Relaxed surfaces of ThCoGa (P-62m)

Miller indices refer to the conventional cell with roughly a = 7.0 Å, c = 4.0 Å. A slab's termination, or an adsorbate's site, needn't be the most stable one. Unless it was free, the lattice is the bulk crystal's, which may come from another functional.

A (11-21) slab (12 Co, 12 Ga and 12 Th atoms), relaxed in r2SCAN with the first 18 atoms held:
36
Lattice="8.0145 0 0 -1.0447 7.9462 0 0 0 24.8985" pbc="T T F"
Ga 3.317 3.782 10.429
Co 4.995 5.694 10.542
Th 1.268 1.446 10.961
Ga 6.337 0.175 11.253
Ga -0.652 6.306 11.253
Th 6.263 3.304 11.641
Th 2.459 6.64 11.641
Co 4.007 1.523 11.851
Co 0.988 4.172 11.851
Ga 5.292 6.034 13.048
Co 0 0 13.16
Th 3.243 3.697 13.58
Ga 2.367 0.611 13.871
Ga 0.298 2.427 13.871
Th 5.479 0.945 14.26
Th 0.223 5.555 14.26
Co 5.982 3.775 14.47
Co 2.963 6.423 14.47
Ga 1.328 1.514 7.928
Co 2.875 3.278 8.194
Th 6.311 7.195 8.469
Ga 5.327 4.049 8.569
Ga 3.32 5.809 8.569
Th 4.317 1.124 8.943
Th 0.552 4.427 8.943
Co 7.007 1.81 9.229
Co 0.881 7.183 9.229
Ga 0.247 0.281 15.75
Co 1.982 2.259 15.74
Th 5.196 5.924 16.086
Ga 4.284 2.798 16.552
Ga 2.215 4.613 16.552
Co 5.869 0.791 16.695
Co 0.019 5.922 16.695
Th 7.473 3.062 16.81
Th 2.061 7.808 16.81

A (11-20) slab (9 Co, 9 Ga and 9 Th atoms), relaxed in r2SCAN with the first 9 atoms held:
27
Lattice="3.9786 0 0 0 12.0504 0 0 0 24.9617" pbc="T T F"
Ga 1.989 1.377 11.289
Ga 1.989 10.674 11.289
Co 0 0 12.083
Co 1.989 4.017 12.083
Co 1.989 8.034 12.083
Th 0 6.025 12.641
Th 0 2.53 13.544
Th 0 9.521 13.544
Ga 1.989 0 13.673
Ga 1.989 4.721 7.911
Ga 1.989 7.33 7.911
Co 0 6.025 8.767
Co 1.989 2.131 8.881
Co 1.989 9.92 8.881
Th 0 0 9.139
Th 0 3.471 10.013
Th 0 8.58 10.013
Ga 1.989 6.025 10.327
Ga 1.989 4.619 14.751
Ga 1.989 7.432 14.751
Co 0 6.025 15.498
Co 1.989 2.068 15.658
Co 1.989 9.982 15.658
Th 0 0 16.05
Th 0 3.625 16.955
Th 0 8.425 16.955
Ga 1.989 6.025 17.101

A (20-21) slab (30 Co, 30 Ga and 30 Th atoms), relaxed in r2SCAN with the first 28 atoms held:
90
Lattice="10.5698 0 0 -4.5795 13.1394 0 0 0 27.6287" pbc="T T F"
Th 7.913 1.211 11.797
Co -0.792 3.408 11.813
Th 5.623 7.781 11.797
Co -3.082 9.977 11.813
Ga 5.016 0.065 12.613
Ga 2.726 6.635 12.613
Th -0.256 5.732 13.429
Co 7.488 6.294 13.414
Th -2.546 12.301 13.429
Co 5.198 12.863 13.414
Ga 3.446 2.043 13.711
Ga 1.157 8.613 13.711
Co 5.99 2.088 13.814
Th 5.029 4.846 13.814
Co 3.701 8.657 13.814
Th 2.739 11.416 13.814
Ga 8.011 3.634 13.918
Ga 5.721 10.203 13.918
Th 0.338 2.255 14.199
Co 2.203 4.452 14.215
Th -1.951 8.825 14.199
Co -0.087 11.021 14.215
Ga 8.011 1.109 15.015
Ga 5.721 7.678 15.015
Th 5.029 0.206 15.831
Co 2.203 0.768 15.816
Th 2.739 6.776 15.831
Co -0.087 7.338 15.816
Ga 7.362 4.662 8.079
Th 4.451 3.58 8.783
Th 2.241 10.179 8.791
Ga 7.999 0.09 8.916
Ga 5.739 6.593 8.866
Th -0.802 2.679 8.96
Co 1.823 4.071 9.029
Th -3.091 9.238 9.021
Co -0.532 10.597 9.024
Ga 2.023 1.499 9.149
Co 8.202 6.649 9.184
Ga -0.247 8.082 9.16
Co 10.367 0.219 9.275
Co 6.734 2.525 9.282
Th 4.965 0.165 9.412
Th 2.699 6.727 9.429
Co 4.367 8.726 9.525
Ga -2.52 12.145 10.041
Ga -0.218 5.569 10.079
Th 5.069 11.263 10.949
Co 2.222 11.842 10.91
Co 4.495 5.248 11.033
Th 7.366 4.687 11.097
Ga 0.463 1.045 11.408
Co 3.056 0.97 11.375
Co 0.744 7.531 11.415
Ga -1.822 7.604 11.381
Th -0.229 10.404 11.441
Ga 5.049 2.581 11.542
Th 2.072 3.829 11.46
Ga 2.76 9.162 11.545
Ga 6.422 3.062 16.089
Ga 4.121 9.631 16.085
Co 8.98 3.041 16.246
Th 7.996 5.903 16.178
Co 6.721 9.608 16.22
Ga -1.9 11.284 16.221
Th 5.669 12.452 16.179
Ga 0.406 4.687 16.251
Th 3.301 3.262 16.541
Co 5.216 5.504 16.602
Th 1.001 9.85 16.662
Co 2.862 12.059 16.719
Ga 0.397 2.091 17.55
Ga -1.873 8.708 17.601
Co 3.12 8.304 18.104
Th 7.962 1.219 18.229
Th 5.711 7.763 18.195
Co 5.156 1.952 18.327
Co 1.459 4.281 18.431
Co -0.895 11.037 18.365
Ga -1.075 4.105 18.48
Ga -3.467 10.658 18.471
Co 8.131 6.279 18.609
Th 0.414 6.777 18.611
Co 5.695 12.76 18.584
Th 2.626 0.203 18.657
Ga 1.044 12.404 18.709
Th 6.298 4.235 18.837
Ga 3.414 5.775 18.764
Th 3.832 10.723 18.853
Ga 3.355 3.251 19.552

A (10-10) slab (9 Co, 9 Ga and 9 Th atoms), relaxed in r2SCAN with the first 12 atoms held:
27
Lattice="3.9786 0 0 0 6.9573 0 0 0 33.0638" pbc="T T F"
Ga 1.989 0.795 13.203
Co 1.989 3.479 13.835
Th 0 5.497 14.357
Th 0 2.018 15.322
Co 1.989 0 15.844
Ga 1.989 4.273 16.475
Ga 1.989 1.889 17.852
Co 0 3.479 17.852
Th 0 6.4 17.852
Ga 1.989 4.273 19.229
Co 1.989 0 19.86
Th 0 2.018 20.382
Co 1.989 0.165 8.119
Th 0 1.872 8.409
Th 0 5.484 9.274
Co 1.989 3.451 9.881
Ga 1.989 0.771 10.495
Th 0 2.93 11.823
Ga 1.989 5.352 11.813
Co 0 6.94 11.808
Th 0 5.452 21.365
Co 1.989 3.37 22.188
Ga 1.989 0.782 22.39
Co 0 6.831 23.745
Ga 1.989 5.277 23.786
Th 0 2.705 24.002
Ga 1.989 0.454 25.041

A (21-30) slab (15 Co, 15 Ga and 15 Th atoms), relaxed in r2SCAN with the first 14 atoms held:
45
Lattice="3.9786 0 0 0 18.4073 0 0 0 26.2474" pbc="T T F"
Th 0 9.625 11.241
Co 0 0 11.606
Co 1.989 14.463 12.365
Th 0 2.76 12.562
Ga 1.989 7.776 12.842
Co 1.989 10.518 13.124
Ga 1.989 0.3 13.166
Th 0 12.596 13.292
Ga 1.989 5.072 13.363
Th 0 16.199 13.518
Co 0 6.574 13.883
Co 1.989 2.63 14.642
Th 0 9.334 14.839
Ga 1.989 14.35 15.119
Th 0 8.047 8.043
Co 1.989 1.191 8.117
Ga 1.989 12.995 8.448
Ga 1.989 5.575 8.662
Th 0 17.787 8.673
Ga 1.989 10.414 8.812
Th 0 2.981 8.879
Co 1.989 15.606 8.87
Co 0 11.726 9.433
Co 1.989 7.903 9.807
Th 0 14.608 10.267
Ga 1.989 1.17 10.542
Co 1.989 3.905 10.725
Th 0 5.999 11.045
Ga 1.989 12.12 10.985
Ga 1.989 16.903 11.062
Ga 1.989 6.879 15.433
Th 0 0.742 15.583
Ga 1.989 11.566 15.612
Co 1.989 16.934 15.627
Th 0 4.349 15.836
Co 0 13.048 16.102
Co 1.989 9.263 17.003
Th 0 15.803 17.181
Co 1.989 5.356 17.42
Ga 1.989 2.648 17.521
Ga 1.989 13.37 17.6
Th 0 7.189 17.766
Ga 1.989 18.3 17.885
Co 0 1.264 18.009
Th 0 10.959 17.982

A (21-31) slab (18 Co, 18 Ga and 18 Th atoms), relaxed in r2SCAN with the first 20 atoms held:
54
Lattice="8.0145 0 0 0.9303 10.5287 0 0 0 26.8451" pbc="T T F"
Th 5.479 1.189 11.129
Th 5.218 6.518 11.763
Co 4.938 9.379 11.947
Th 2.198 8.486 11.959
Co 1.975 2.832 12.276
Ga 2.273 5.36 12.361
Ga 0.298 0.952 12.643
Co 7.957 6.814 12.605
Ga 4.342 3.601 12.813
Th 7.454 4.022 13.106
Th 7.193 9.35 13.739
Th 3.243 0.79 13.936
Co 5.982 1.683 13.923
Co 3.95 5.665 14.252
Ga 4.248 8.192 14.337
Ga 2.273 3.784 14.619
Co 1.918 9.646 14.582
Ga 6.317 6.434 14.789
Th 1.414 6.854 15.082
Th 0.223 1.654 15.716
Th 1.409 0.939 7.953
Th 6.358 2.802 8.103
Co 0.829 3.289 8.115
Ga 7.301 10.127 8.409
Ga 5.227 5.834 8.747
Co 6.805 7.629 8.695
Ga 1.27 8.448 8.84
Co 4.138 1.113 8.877
Th 4.523 8.87 9.122
Th 3.229 3.725 9.773
Th 8.235 5.69 9.821
Co 2.956 6.589 9.961
Co 0.087 0.029 10.242
Ga 0.293 2.542 10.437
Co 5.977 3.961 10.531
Ga 7.28 8.676 10.789
Ga 2.429 0.744 10.859
Th 5.241 3.6 15.849
Co 8.039 4.601 15.993
Ga 5.232 0.525 16.246
Co 5.968 8.494 16.219
Ga 4.27 6.587 16.626
Ga 8.389 9.247 16.792
Co 2.997 1.854 16.903
Th 3.439 9.53 17.176
Co 1.88 7.184 17.487
Th 2.276 4.506 17.613
Th 7.094 6.525 17.888
Co 7.008 0.993 18.012
Co 5.1 4.58 18.148
Ga 7.316 3.457 18.292
Ga 6.454 9.599 18.421
Ga 1.222 1.656 18.649
Th 4.691 1.996 18.955
